Relaxed point defects in CdSiAsP (I212121)

Each is one defect in a periodic cell, named by the atoms that it adds and removes. Nearby atoms may have rearranged, and its site needn't be the most stable one. Unless it was free, the lattice is the bulk crystal's, which may come from another functional.

P in place of one Cd atom (As12Cd11P13Si12, charge +2, atomic moments summing to 0.5 μB), loosely relaxed in r2SCAN:
48
Lattice="-2.8833 -8.7676 -5.3503 2.8833 -8.7676 5.3503 -11.5332 0 0" pbc="T T T"
P -2.895 -7.327 -4.162
Si -11.575 -10.203 -4.129
Cd -8.652 -7.309 -4.106
Si -5.776 -10.257 -4.004
As -12.915 -8.675 -2.752
As -4.376 -5.961 -2.777
As -4.545 -11.727 -2.67
As -10.349 -11.624 -2.662
As -7.009 -8.783 -2.676
As -10.317 -5.825 -2.688
Si -11.552 -13.159 -1.311
Si -5.783 -13.156 -1.276
Si -5.719 -7.391 -1.308
Si -11.588 -7.213 -1.305
Cd -8.644 -4.405 -1.262
Cd -8.651 -10.23 -1.23
Cd -2.962 -10.238 -1.243
Cd -2.827 -4.377 -1.246
P -10.126 -8.452 -0.066
P -7.153 -6.135 -0.06
P -4.322 -14.338 -0.014
P -7.219 -11.977 0.014
P -1.425 -11.953 -0.048
P -1.463 -6.105 0.044
P -10.099 -2.634 -0.034
P -4.295 -2.63 -0.016
P -7.202 -0.297 -0.015
P -10.111 -14.308 0.093
P -4.314 -8.499 0.056
P -1.408 -0.227 0.108
Si -2.824 -13.181 1.194
Cd -0.007 -10.189 1.217
Si -8.625 -7.311 1.224
Cd -5.788 -4.354 1.248
Cd -5.721 -10.298 1.305
Si -2.896 -7.287 1.337
Cd 0.033 -4.386 1.266
Si -8.642 -13.077 1.363
As -7.395 -8.751 2.646
As -4.009 -11.796 2.69
As -9.903 -11.601 2.705
As -1.65 -8.763 2.684
As -9.846 -5.874 2.65
As -4.152 -5.824 2.704
Si -2.864 -10.237 4.048
Si -8.615 -10.162 4.067
Cd -5.783 -7.297 4.129
Cd 0.014 -7.308 4.091

As in place of one Cd atom (As13Cd11P12Si12, charge +3), loosely relaxed in r2SCAN:
48
Lattice="-2.8833 -8.7676 -5.3503 2.8833 -8.7676 5.3503 -11.5332 0 0" pbc="T T T"
Si -11.544 -10.241 -4.141
Cd -8.646 -7.307 -4.106
Si -5.742 -10.189 -3.978
As -2.862 -7.301 -4.049
As -4.544 -11.717 -2.673
As -12.826 -8.764 -2.684
As -7.007 -8.753 -2.657
As -10.321 -5.858 -2.683
As -4.462 -5.864 -2.706
As -10.333 -11.633 -2.644
Si -11.591 -13.167 -1.342
Si -5.793 -13.158 -1.286
Si -5.745 -7.367 -1.27
Si -11.562 -7.237 -1.275
Cd -8.663 -4.413 -1.264
Cd -2.981 -10.254 -1.211
Cd -8.635 -10.228 -1.219
Cd -2.828 -4.358 -1.204
P -10.129 -14.378 0.013
P -4.338 -14.329 -0.015
P -7.278 -12.039 0.014
P -1.421 -11.961 -0.037
P -10.101 -8.462 -0.048
P -7.159 -6.101 -0.034
P -1.466 -6.121 0.026
P -10.102 -2.638 -0.039
P -4.247 -2.559 -0.015
P -7.183 -0.303 -0.007
P -1.387 -0.168 0.032
P -4.329 -8.497 0.058
Si -2.859 -13.154 1.189
Cd 0.002 -10.196 1.212
Si -8.62 -7.298 1.225
Cd 0.008 -4.381 1.236
Cd -5.75 -4.319 1.245
Cd -5.74 -10.326 1.281
Si -2.893 -7.293 1.324
Si -8.678 -13.138 1.386
As -7.394 -8.766 2.607
As -9.869 -5.865 2.618
As -4.022 -11.788 2.703
As -9.918 -11.62 2.704
As -1.647 -8.764 2.661
As -4.139 -5.825 2.683
Si -8.59 -10.171 4.037
Si -2.851 -10.218 4.039
Cd -0.026 -7.265 4.048
Cd -5.737 -7.36 4.071

As in place of one Cd atom (As13Cd11P12Si12, charge +2, atomic moments summing to 0.5 μB), relaxed in r2SCAN:
48
Lattice="-2.8833 -8.7676 -5.3503 2.8833 -8.7676 5.3503 -11.5332 0 0" pbc="T T T"
As -2.877 -7.311 -4.158
Si -11.559 -10.21 -4.125
Cd -8.647 -7.311 -4.104
Si -5.786 -10.264 -4.01
As -4.542 -11.724 -2.676
As -10.338 -11.627 -2.669
As -7.002 -8.777 -2.676
As -12.847 -8.727 -2.697
As -4.441 -5.9 -2.72
As -10.311 -5.834 -2.691
Si -5.775 -13.151 -1.28
Si -11.555 -13.138 -1.32
Si -5.74 -7.373 -1.293
Si -11.564 -7.227 -1.292
Cd -8.652 -4.404 -1.256
Cd -8.646 -10.225 -1.23
Cd -2.964 -10.243 -1.233
Cd -2.827 -4.37 -1.23
P -10.054 -14.264 0.012
P -4.328 -14.333 -0.008
P -7.208 -11.971 0.009
P -1.429 -11.957 -0.033
P -10.112 -8.456 -0.045
P -4.319 -8.488 0.046
P -7.173 -6.135 -0.041
P -1.453 -6.111 0.034
P -10.099 -2.638 -0.021
P -4.31 -2.634 -0.011
P -7.198 -0.292 -0.014
P -1.466 -0.281 0.034
Si -2.846 -13.167 1.211
Cd -0.005 -10.195 1.222
Si -8.63 -7.31 1.246
Cd -5.789 -4.365 1.249
Cd -5.724 -10.277 1.298
Si -2.89 -7.287 1.323
Cd 0.032 -4.395 1.268
Si -8.627 -13.081 1.351
As -4.035 -11.774 2.692
As -9.899 -11.625 2.691
As -7.408 -8.76 2.656
As -1.659 -8.767 2.674
As -9.849 -5.87 2.666
As -4.132 -5.822 2.691
Si -2.87 -10.234 4.048
Si -8.622 -10.194 4.059
Cd -5.758 -7.313 4.098
Cd -0.014 -7.298 4.079

Cd in place of one P atom (As12Cd13P11Si12, charge +1), relaxed in r2SCAN:
48
Lattice="-2.8833 -8.7676 -5.3503 2.8833 -8.7676 5.3503 -11.5332 0 0" pbc="T T T"
Si -11.515 -10.206 -4.066
Si -5.808 -10.239 -4.054
Cd -3.119 -7.56 -3.96
Cd -8.595 -7.275 -4.028
As -10.393 -11.725 -2.666
As -4.528 -11.66 -2.698
As -12.688 -8.679 -2.727
As -4.541 -5.784 -2.707
As -6.997 -8.795 -2.636
As -10.091 -5.842 -2.431
Si -11.821 -13.212 -1.49
Si -5.728 -13.103 -1.266
Cd -2.88 -10.151 -1.301
Si -11.494 -7.286 -1.25
Si -5.753 -7.303 -1.304
Cd -2.854 -4.351 -1.284
Cd -8.668 -10.318 -1.236
Cd -8.514 -4.302 -1.075
P -1.514 -11.951 -0.071
P -1.5 -6.16 -0.054
P -1.552 -0.32 -0.083
P -4.321 -14.317 -0.005
Cd -10.085 -14.222 -0.01
P -10.089 -8.535 -0.005
P -4.32 -8.462 -0.005
P -7.141 -6.161 0.045
P -4.322 -2.667 -0.005
P -10.088 -2.557 -0.005
P -7.128 -11.951 0.061
P -7.09 -0.322 0.075
Cd -0.127 -4.302 1.064
Cd 0.024 -10.319 1.227
Si -8.682 -7.285 1.239
Si -2.915 -13.102 1.255
Cd -5.764 -10.15 1.29
Si -2.889 -7.302 1.293
Cd -5.789 -4.349 1.274
Si -8.355 -13.213 1.478
As -10.086 -5.843 2.421
As -1.646 -8.793 2.626
As -9.782 -11.727 2.655
As -4.116 -11.658 2.687
As -7.49 -8.679 2.716
As -4.104 -5.784 2.697
Si -2.834 -10.239 4.043
Cd -5.523 -7.563 3.95
Cd -0.047 -7.275 4.018
Si -8.662 -10.206 4.055

Cd in place of one P atom (As12Cd13P11Si12, charge +3), relaxed in r2SCAN:
48
Lattice="-2.8833 -8.7676 -5.3503 2.8833 -8.7676 5.3503 -11.5332 0 0" pbc="T T T"
Si -5.794 -10.258 -4.053
Si -11.525 -10.219 -4.073
Cd -8.571 -7.309 -4.079
Cd -3.117 -7.605 -3.933
As -10.34 -11.685 -2.661
As -4.525 -11.668 -2.669
As -6.977 -8.785 -2.659
As -12.696 -8.715 -2.695
As -4.516 -5.797 -2.714
As -10.16 -5.884 -2.552
Si -11.842 -13.06 -1.534
Si -5.731 -13.134 -1.279
Cd -2.885 -10.163 -1.271
Si -5.74 -7.295 -1.319
Cd -2.866 -4.36 -1.268
Cd -8.662 -10.228 -1.245
Si -11.519 -7.281 -1.243
Cd -8.547 -4.32 -1.152
P -1.537 -0.339 -0.08
Cd -10.082 -14.325 -0.013
P -4.322 -14.322 -0.005
P -7.168 -11.948 -0.005
P -1.474 -11.949 -0.005
P -10.088 -8.49 -0.005
P -4.32 -8.443 -0.004
P -7.166 -6.128 0.005
P -1.476 -6.127 -0.016
P -4.322 -2.675 -0.005
P -10.088 -2.592 -0.005
P -7.105 -0.341 0.071
Cd -0.096 -4.318 1.139
Cd 0.018 -10.229 1.236
Si -8.657 -7.28 1.231
Si -2.912 -13.134 1.268
Cd -5.758 -10.16 1.261
Si -2.902 -7.294 1.309
Cd -5.779 -4.358 1.258
Si -8.335 -13.06 1.523
As -10.018 -5.884 2.54
As -1.666 -8.784 2.649
As -9.835 -11.687 2.652
As -4.119 -11.668 2.657
As -7.482 -8.714 2.686
As -4.129 -5.796 2.704
Cd -5.523 -7.61 3.921
Si -2.849 -10.258 4.042
Si -8.652 -10.219 4.064
Cd -0.072 -7.309 4.068

Cd in place of one P atom (As12Cd13P11Si12, charge -1), relaxed in r2SCAN:
48
Lattice="-2.8833 -8.7676 -5.3503 2.8833 -8.7676 5.3503 -11.5332 0 0" pbc="T T T"
Cd -2.693 -7.567 -4.224
Si -5.815 -10.225 -4.052
Si -11.492 -10.16 -4.026
Cd -8.655 -7.239 -4.028
As -4.452 -5.91 -2.829
As -10.358 -11.679 -2.688
As -4.593 -11.712 -2.708
As -7.019 -8.768 -2.636
As -12.72 -8.827 -2.524
As -10.216 -5.786 -2.479
Si -11.747 -13.065 -1.403
Si -5.816 -13.13 -1.252
Si -5.745 -7.268 -1.329
Cd -2.939 -4.398 -1.306
Cd -8.699 -10.255 -1.205
Cd -3.043 -10.201 -1.234
Si -11.556 -7.26 -1.226
Cd -8.622 -4.306 -1.061
P -4.342 -14.281 0.018
Cd -10.109 -14.186 0.025
P -1.562 -11.88 -0.032
P -10.106 -8.442 0.026
P -4.341 -8.399 0.018
P -7.148 -6.118 0.023
P -1.53 -6.116 0.018
P -4.342 -2.661 0.02
P -10.107 -2.486 0.024
P -7.141 -0.263 0.038
P -1.541 -0.26 0.001
P -7.128 -11.884 0.067
Cd -0.058 -4.31 1.107
Cd 0.019 -10.266 1.244
Si -2.87 -13.129 1.289
Cd -5.642 -10.204 1.262
Si -8.652 -7.262 1.273
Cd -5.742 -4.4 1.348
Si -8.467 -13.066 1.45
Si -2.934 -7.269 1.366
As -9.994 -5.787 2.523
As -7.485 -8.828 2.569
As -9.852 -11.679 2.734
As -4.093 -11.712 2.746
As -1.664 -8.772 2.671
As -4.229 -5.915 2.867
Si -8.719 -10.158 4.071
Si -2.869 -10.226 4.089
Cd -0.03 -7.24 4.062
Cd -5.987 -7.559 4.271

Cd in place of one P atom (As12Cd13P11Si12, charge -3), loosely relaxed in r2SCAN:
48
Lattice="-2.8833 -8.7676 -5.3503 2.8833 -8.7676 5.3503 -11.5332 0 0" pbc="T T T"
Si -5.82 -10.253 -4.062
Si -11.46 -10.179 -4.065
Cd -2.73 -7.539 -4.074
Cd -8.65 -7.292 -4.097
As -4.536 -5.929 -2.773
As -10.366 -11.741 -2.735
As -4.562 -11.719 -2.727
As -7.044 -8.803 -2.644
As -10.184 -5.808 -2.573
As -12.66 -8.895 -2.519
Si -11.747 -13.075 -1.386
Cd -2.885 -4.396 -1.43
Si -5.794 -13.115 -1.27
Si -11.485 -7.285 -1.287
Si -5.857 -7.241 -1.276
Cd -8.725 -10.313 -1.236
Cd -3.094 -10.153 -1.213
Cd -8.644 -4.326 -1.093
P -1.586 -11.85 -0.062
P -1.474 -6.147 -0.092
P -4.34 -14.272 0.013
P -10.084 -8.471 0.031
P -4.383 -8.368 0.034
P -4.327 -2.691 -0.022
P -10.101 -2.483 0.022
P -7.168 -0.272 -0.045
P -7.116 -11.88 0.057
P -7.231 -6.122 0.088
P -1.523 -0.256 0.07
Cd -10.318 -14.179 0.206
Cd -0.052 -4.346 1.067
Si -2.863 -13.129 1.276
Cd 0.051 -10.322 1.258
Cd -5.727 -10.142 1.319
Si -8.692 -7.267 1.34
Si -2.862 -7.253 1.293
Si -8.491 -13.116 1.36
Cd -5.708 -4.443 1.352
As -1.637 -8.79 2.65
As -10.046 -5.792 2.573
As -9.74 -11.655 2.738
As -4.111 -11.711 2.712
As -7.438 -8.694 2.717
As -4.124 -5.924 2.81
Si -2.871 -10.245 4.061
Si -8.691 -10.1 4.112
Cd -0.034 -7.275 4.115
Cd -5.912 -7.254 4.382

Cd in place of one P atom (As12Cd13P11Si12, charge +2, atomic moments summing to 0.5 μB), relaxed in r2SCAN:
48
Lattice="-2.8833 -8.7676 -5.3503 2.8833 -8.7676 5.3503 -11.5332 0 0" pbc="T T T"
Si -5.802 -10.25 -4.052
Si -11.519 -10.214 -4.069
Cd -8.584 -7.289 -4.058
Cd -3.126 -7.592 -3.939
As -10.363 -11.706 -2.666
As -4.524 -11.663 -2.682
As -6.989 -8.788 -2.65
As -12.691 -8.696 -2.712
As -4.524 -5.787 -2.709
As -10.123 -5.861 -2.493
Si -11.817 -13.138 -1.504
Si -5.732 -13.116 -1.273
Cd -2.883 -10.156 -1.284
Si -5.746 -7.297 -1.316
Cd -2.856 -4.355 -1.272
Cd -8.663 -10.272 -1.243
Si -11.504 -7.284 -1.247
Cd -8.534 -4.309 -1.118
P -1.547 -0.333 -0.082
Cd -10.086 -14.291 -0.006
P -4.321 -14.315 -0.006
P -7.148 -11.947 0.03
P -1.495 -11.949 -0.04
P -10.088 -8.513 -0.004
P -4.32 -8.446 -0.005
P -7.159 -6.146 0.019
P -1.482 -6.144 -0.032
P -4.323 -2.672 -0.005
P -10.088 -2.575 -0.006
P -7.096 -0.333 0.072
Cd -0.108 -4.308 1.107
Cd 0.018 -10.273 1.233
Si -8.672 -7.283 1.237
Si -2.912 -13.116 1.262
Cd -5.76 -10.154 1.274
Si -2.894 -7.295 1.304
Cd -5.788 -4.356 1.261
Si -8.357 -13.138 1.493
As -10.053 -5.861 2.483
As -1.655 -8.787 2.639
As -9.812 -11.707 2.655
As -4.119 -11.662 2.671
As -7.486 -8.696 2.702
As -4.119 -5.788 2.698
Cd -5.517 -7.593 3.929
Si -2.841 -10.25 4.041
Cd -0.059 -7.289 4.047
Si -8.657 -10.214 4.058

Cd in place of one P atom (As12Cd13P11Si12, charge -2, atomic moments summing to 0.4 μB), relaxed in r2SCAN:
48
Lattice="-2.8833 -8.7676 -5.3503 2.8833 -8.7676 5.3503 -11.5332 0 0" pbc="T T T"
Cd -2.713 -7.492 -4.219
Cd -8.65 -7.256 -4.053
Si -11.489 -10.151 -4.043
Si -5.815 -10.237 -4.046
As -4.495 -5.922 -2.804
As -10.384 -11.69 -2.701
As -4.578 -11.715 -2.705
As -12.723 -8.818 -2.555
As -7.029 -8.78 -2.631
As -10.198 -5.791 -2.516
Si -11.741 -13.077 -1.379
Si -5.814 -13.124 -1.253
Si -11.531 -7.27 -1.262
Si -5.79 -7.251 -1.299
Cd -2.936 -4.411 -1.335
Cd -8.711 -10.284 -1.214
Cd -3.042 -10.175 -1.232
Cd -8.632 -4.32 -1.06
P -4.341 -14.273 0.02
Cd -10.109 -14.192 0.022
P -1.57 -11.871 -0.038
P -10.106 -8.456 0.022
P -4.339 -8.375 0.021
P -1.494 -6.126 -0.025
P -4.342 -2.675 0.02
P -10.107 -2.482 0.022
P -7.149 -0.263 0.006
P -1.533 -0.265 0.034
P -7.113 -11.871 0.078
P -7.186 -6.126 0.065
Cd -0.049 -4.321 1.102
Si -2.869 -13.125 1.293
Cd 0.031 -10.288 1.254
Cd -5.639 -10.175 1.269
Si -8.68 -7.269 1.304
Si -2.89 -7.251 1.34
Si -8.474 -13.078 1.42
Cd -5.745 -4.413 1.376
As -7.489 -8.818 2.597
As -10.015 -5.791 2.557
As -9.828 -11.691 2.743
As -4.104 -11.715 2.745
As -1.651 -8.781 2.67
As -4.187 -5.923 2.845
Si -8.723 -10.152 4.085
Si -2.867 -10.236 4.085
Cd -0.032 -7.257 4.093
Cd -5.97 -7.49 4.262

Cd in place of one As atom (As11Cd13P12Si12, charge -1), relaxed in r2SCAN:
48
Lattice="-2.8833 -8.7676 -5.3503 2.8833 -8.7676 5.3503 -11.5332 0 0" pbc="T T T"
Si -11.423 -10.356 -4.22
Si -5.808 -10.263 -4.1
Cd -8.635 -7.351 -4.119
Cd -3.092 -7.611 -3.889
As -10.226 -11.769 -2.71
As -6.969 -8.759 -2.67
Cd -12.478 -8.747 -2.724
As -10.372 -5.961 -2.701
As -4.551 -5.768 -2.732
As -4.583 -11.656 -2.647
Cd -3.116 -9.833 -1.479
Cd -8.674 -4.455 -1.417
Si -11.507 -13.135 -1.27
Si -5.794 -13.125 -1.261
Cd -8.698 -10.192 -1.264
Si -5.796 -7.206 -1.308
Cd -2.837 -4.424 -1.247
Si -11.533 -7.271 -1.029
P -1.503 -11.834 -0.199
P -10.051 -2.725 -0.128
P -7.101 -0.377 -0.077
P -1.538 -0.364 -0.11
P -4.328 -14.291 0
P -7.263 -11.989 0.012
P -7.24 -6.078 -0.016
P -4.337 -2.69 -0.029
P -10.004 -8.411 0.111
P -4.417 -8.323 0.092
P -10.213 -14.384 0.153
P -1.407 -6.009 0.185
Si -2.858 -13.053 1.191
Cd 0.044 -10.269 1.168
Cd -5.799 -10.222 1.243
Si -8.67 -13.21 1.317
Cd -5.693 -4.474 1.253
Si -8.566 -7.28 1.376
Si -2.876 -7.246 1.354
Cd 0.088 -4.272 1.365
As -4.103 -11.674 2.609
As -1.606 -8.788 2.595
As -9.872 -11.709 2.655
As -7.367 -8.754 2.75
As -9.836 -5.837 2.723
As -4.118 -5.879 2.79
Si -8.647 -10.257 4.037
Si -2.816 -10.255 3.966
Cd -0.034 -7.28 4.057
Cd -5.788 -7.311 4.268

Cd in place of one As atom (As11Cd13P12Si12, charge -3), relaxed in r2SCAN:
48
Lattice="-2.8833 -8.7676 -5.3503 2.8833 -8.7676 5.3503 -11.5332 0 0" pbc="T T T"
Si -11.48 -10.329 -4.204
Si -5.794 -10.266 -4.073
Cd -8.715 -7.371 -4.127
Cd -2.882 -7.475 -4.035
As -10.232 -11.758 -2.796
Cd -12.584 -8.795 -2.723
As -6.99 -8.763 -2.677
As -4.549 -5.876 -2.697
As -10.318 -5.824 -2.701
As -4.602 -11.671 -2.615
Cd -2.953 -10.014 -1.394
Cd -8.586 -4.427 -1.383
Si -5.832 -13.142 -1.273
Si -11.497 -13.037 -1.295
Cd -8.755 -10.175 -1.297
Si -5.767 -7.282 -1.266
Cd -2.847 -4.443 -1.283
Si -11.585 -7.208 -1.203
P -1.55 -11.923 -0.118
P -10.068 -2.724 -0.14
P -7.114 -0.421 -0.094
P -4.37 -14.319 0.007
P -7.242 -11.912 0.002
P -10.062 -8.346 0.024
P -7.201 -6.112 0.007
P -4.297 -2.695 -0.014
P -1.52 -0.342 -0.046
P -10.185 -14.208 0.083
P -4.367 -8.41 0.088
P -1.419 -6.009 0.168
Cd -0.006 -10.217 1.058
Si -2.844 -13.174 1.243
Si -8.653 -13.107 1.294
Cd -5.755 -10.222 1.297
Cd -5.655 -4.5 1.277
Si -8.594 -7.287 1.356
Si -2.892 -7.258 1.354
Cd 0.074 -4.268 1.369
As -9.921 -11.654 2.627
As -4.033 -11.693 2.624
As -1.578 -8.766 2.6
As -9.814 -5.812 2.735
As -7.409 -8.759 2.762
As -4.178 -5.968 2.851
Si -2.767 -10.258 3.978
Si -8.683 -10.255 4.056
Cd -0.008 -7.271 4.084
Cd -5.927 -7.383 4.435

Cd in place of one As atom (As11Cd13P12Si12, charge -2, atomic moments summing to 0.4 μB), loosely relaxed in r2SCAN:
48
Lattice="-2.8833 -8.7676 -5.3503 2.8833 -8.7676 5.3503 -11.5332 0 0" pbc="T T T"
Si -11.455 -10.345 -4.206
Si -5.807 -10.271 -4.087
Cd -8.676 -7.362 -4.121
Cd -3.021 -7.58 -3.922
As -10.228 -11.763 -2.743
Cd -12.513 -8.755 -2.726
As -6.98 -8.761 -2.674
As -10.313 -5.873 -2.686
As -4.559 -5.816 -2.709
As -4.593 -11.659 -2.623
Cd -3.034 -9.887 -1.466
Cd -8.612 -4.415 -1.395
Si -11.491 -13.099 -1.27
Si -5.812 -13.135 -1.269
Cd -8.725 -10.179 -1.275
Si -5.788 -7.24 -1.283
Cd -2.843 -4.435 -1.264
Si -11.543 -7.225 -1.122
P -1.525 -11.882 -0.169
P -10.063 -2.727 -0.123
P -7.114 -0.397 -0.083
P -1.537 -0.361 -0.085
P -4.349 -14.305 0.002
P -7.262 -11.963 0.001
P -7.23 -6.097 -0.002
P -4.326 -2.691 -0.026
P -10.199 -14.329 0.131
P -10.041 -8.379 0.073
P -4.399 -8.366 0.09
P -1.408 -6.007 0.173
Cd 0.013 -10.253 1.119
Si -2.847 -13.11 1.21
Si -8.66 -13.177 1.309
Cd -5.784 -10.23 1.258
Si -2.88 -7.254 1.343
Cd -5.685 -4.484 1.262
Si -8.586 -7.288 1.37
Cd 0.077 -4.274 1.379
As -9.895 -11.689 2.637
As -4.062 -11.674 2.607
As -1.59 -8.771 2.598
As -9.822 -5.825 2.733
As -7.389 -8.766 2.752
As -4.14 -5.916 2.803
Si -8.664 -10.264 4.048
Si -2.795 -10.246 3.969
Cd -0.019 -7.269 4.07
Cd -5.834 -7.337 4.313

Cd in place of one Si atom (As12Cd13P12Si11, charge -2), loosely relaxed in r2SCAN:
48
Lattice="-2.8833 -8.7676 -5.3503 2.8833 -8.7676 5.3503 -11.5332 0 0" pbc="T T T"
Cd -8.616 -7.317 -4.324
Si -5.773 -10.286 -4.065
Si -11.507 -10.231 -4.058
Cd -2.891 -7.32 -3.994
As -7.083 -8.785 -2.807
As -10.193 -5.848 -2.824
As -4.562 -11.763 -2.726
As -10.322 -11.704 -2.661
As -12.691 -8.763 -2.657
As -4.612 -5.852 -2.67
Si -5.867 -7.386 -1.363
Si -11.435 -7.215 -1.373
Si -11.56 -13.123 -1.253
Si -5.843 -13.087 -1.261
Cd -8.671 -10.206 -1.257
Cd -2.944 -10.243 -1.339
Cd -8.631 -4.402 -1.282
Cd -2.861 -4.394 -1.315
P -4.484 -8.589 -0.178
P -1.275 -6.017 -0.183
P -4.304 -14.242 -0.059
P -1.463 -11.929 0.002
P -10.087 -8.434 -0.006
P -7.217 -6.151 -0.005
P -10.051 -2.623 -0.013
P -7.21 -0.362 -0.044
P -10.163 -14.255 0.114
P -7.217 -11.883 0.056
P -4.328 -2.756 0.065
P -1.402 -0.325 0.073
Cd -2.863 -7.321 1.246
Cd 0.062 -4.398 1.189
Si -8.628 -13.101 1.304
Si -2.894 -13.126 1.283
Cd -5.773 -10.171 1.295
Cd 0.006 -10.204 1.275
Si -8.652 -7.286 1.309
Cd -5.76 -4.477 1.366
As -4.097 -11.676 2.681
As -9.837 -11.642 2.672
As -7.42 -8.71 2.736
As -9.885 -5.843 2.72
As -1.567 -8.884 2.834
As -4.179 -5.809 2.883
Si -2.807 -10.313 4.101
Si -8.63 -10.209 4.082
Cd 0.022 -7.355 4.161
Cd -5.823 -7.247 4.234

Cd in place of one Si atom (As12Cd13P12Si11, charge -1, atomic moments summing to 0.6 μB), loosely relaxed in r2SCAN:
48
Lattice="-2.8833 -8.7676 -5.3503 2.8833 -8.7676 5.3503 -11.5332 0 0" pbc="T T T"
Cd -8.627 -7.307 -4.3
Si -5.783 -10.274 -4.066
Si -11.505 -10.22 -4.057
Cd -2.881 -7.315 -4.009
As -7.089 -8.78 -2.8
As -10.204 -5.85 -2.794
As -4.57 -11.762 -2.729
As -10.312 -11.688 -2.66
As -4.597 -5.854 -2.678
As -12.702 -8.76 -2.649
Si -5.872 -7.374 -1.372
Si -11.545 -13.122 -1.26
Cd -2.925 -10.266 -1.333
Si -11.452 -7.22 -1.347
Cd -8.63 -4.399 -1.274
Cd -2.874 -4.382 -1.318
Si -5.831 -13.087 -1.247
Cd -8.669 -10.199 -1.249
P -4.501 -8.598 -0.182
P -1.292 -5.989 -0.162
P -4.305 -14.257 -0.055
P -1.45 -11.931 0.014
P -10.085 -8.432 0.001
P -7.211 -6.148 -0.001
P -4.328 -2.74 0.048
P -10.042 -2.625 -0.002
P -7.194 -0.354 -0.041
P -10.134 -14.274 0.084
P -7.235 -11.897 0.055
P -1.39 -0.329 0.073
Cd -2.89 -7.333 1.239
Cd 0.079 -4.392 1.211
Si -8.628 -13.121 1.312
Si -2.891 -13.134 1.282
Cd -5.779 -10.202 1.283
Cd 0.017 -10.195 1.274
Si -8.648 -7.284 1.312
Cd -5.778 -4.439 1.326
As -4.101 -11.684 2.673
As -9.841 -11.643 2.667
As -7.414 -8.726 2.717
As -9.881 -5.845 2.731
As -1.574 -8.865 2.822
As -4.212 -5.769 2.866
Si -2.812 -10.312 4.08
Si -8.62 -10.225 4.084
Cd 0.032 -7.362 4.169
Cd -5.816 -7.295 4.222

Si in place of one Cd atom (As12Cd11P12Si13, charge +2), relaxed in r2SCAN:
48
Lattice="-2.8833 -8.7676 -5.3503 2.8833 -8.7676 5.3503 -11.5332 0 0" pbc="T T T"
P -4.184 -8.869 -5.277
Si -11.568 -10.217 -4.108
Cd -8.645 -7.306 -4.104
Si -2.865 -7.302 -4.05
Si -5.706 -10.151 -4
As -4.403 -5.935 -2.754
As -10.349 -11.659 -2.656
As -4.548 -11.697 -2.666
As -7.002 -8.758 -2.652
As -12.878 -8.686 -2.736
As -10.313 -5.846 -2.665
Si -11.595 -13.192 -1.328
Si -5.798 -13.16 -1.283
Si -5.724 -7.357 -1.287
Si -11.578 -7.241 -1.289
Cd -8.643 -4.393 -1.261
Cd -8.651 -10.244 -1.237
Cd -2.931 -10.237 -1.234
Cd -2.856 -4.371 -1.227
P -10.109 -8.461 -0.061
P -4.326 -14.321 -0.008
P -7.292 -12.049 0.008
P -1.423 -11.97 -0.032
P -4.326 -8.508 0.049
P -7.144 -6.105 -0.041
P -1.472 -6.119 0.03
P -10.099 -2.622 -0.039
P -4.231 -2.554 -0.004
P -7.195 -0.301 0.003
P -10.229 -14.464 0.084
Si -2.837 -13.17 1.225
Cd 0.009 -10.204 1.219
Si -8.622 -7.297 1.212
Cd -0.005 -4.365 1.233
Cd -5.741 -4.308 1.247
Cd -5.75 -10.349 1.265
Si -2.901 -7.301 1.324
Si -8.703 -13.178 1.371
As -7.383 -8.76 2.59
As -9.879 -5.866 2.601
As -4.02 -11.764 2.698
As -9.906 -11.631 2.708
As -1.646 -8.765 2.67
As -4.148 -5.832 2.69
Si -8.586 -10.151 4.031
Si -2.849 -10.221 4.056
Cd -5.767 -7.345 4.094
Cd -0.01 -7.277 4.064
